Relaxed structures from a DFT study of gaseous Zr(SiCl3)Cl3; name: trichloro(trichlorosilyl)zirconium

They can include metastable forms and fragments. An ion may have rearranged or come apart. Learned potentials proposed many of the starting structures.

The neutral form of Zr(SiCl3)Cl3 (6 Cl, 1 Si and 1 Zr atoms, singlet), relaxed in ωB97X-D3(BJ):
8
pbc="F F F"
Zr 0.843 0.898 0.725
Cl -1.951 -1.84 0.634
Si -0.736 -0.788 -0.633
Cl 0.371 -2.136 -1.705
Cl -1.929 0.231 -1.948
Cl -0.69 2.228 1.822
Cl 2.065 -0.528 2.065
Cl 2.027 1.935 -0.96

The cation of Zr(SiCl3)Cl3 (6 Cl, 1 Si and 1 Zr atoms, charge +1, doublet), relaxed in ωB97X-D3(BJ):
8
pbc="F F F"
Zr 1.309 0.463 0.266
Cl -2.066 -1.802 0.894
Si -1.215 -0.427 -0.244
Cl 0.506 -1.448 -1.158
Cl -2.241 0.292 -1.773
Cl -0.917 1.294 1.091
Cl 2.433 -0.418 2.049
Cl 2.19 2.046 -1.125

The anion of Zr(SiCl3)Cl3 (6 Cl, 1 Si and 1 Zr atoms, charge -1, doublet), relaxed in ωB97X-D3(BJ):
8
pbc="F F F"
Zr 0.84 0.94 0.746
Cl -1.854 -1.991 0.572
Si -0.628 -0.802 -0.643
Cl 0.287 -2.238 -1.877
Cl -1.981 0.1 -1.965
Cl -0.428 2.541 2.026
Cl 1.886 -0.608 2.237
Cl 1.878 2.059 -1.095

The neutral form of Zr(SiCl3)Cl2 (5 Cl, 1 Si and 1 Zr atoms, doublet), relaxed in ωB97X-D3(BJ):
7
pbc="F F F"
Zr -1.044 0.974 0.04
Cl 0.337 -0.176 -1.791
Si 0.854 -0.825 0.32
Cl 0.629 -2.85 0.266
Cl 2.855 -0.461 0.454
Cl -3.226 0.161 0.225
Cl -0.405 3.177 0.486

The cation of Zr(SiCl3)Cl2 (5 Cl, 1 Si and 1 Zr atoms, charge +1, singlet), relaxed in ωB97X-D3(BJ):
7
pbc="F F F"
Zr -0.953 0.985 -0.406
Cl -0.049 0.399 -2.436
Si 0.825 -0.867 0.453
Cl 0.435 -2.806 0.521
Cl 2.726 -0.458 0.821
Cl -2.862 -0.032 0.318
Cl -0.122 2.779 0.729

The anion of Zr(SiCl3)Cl2 (5 Cl, 1 Si and 1 Zr atoms, charge -1, singlet), relaxed in ωB97X-D3(BJ):
7
pbc="F F F"
Zr -0.373 0.301 -0.212
Cl 0.153 -0.06 -2.551
Si 0.873 -0.744 1.82
Cl 0.258 -2.232 0.224
Cl 2.216 0.277 0.303
Cl -2.678 -0.189 0.177
Cl -0.449 2.646 0.238
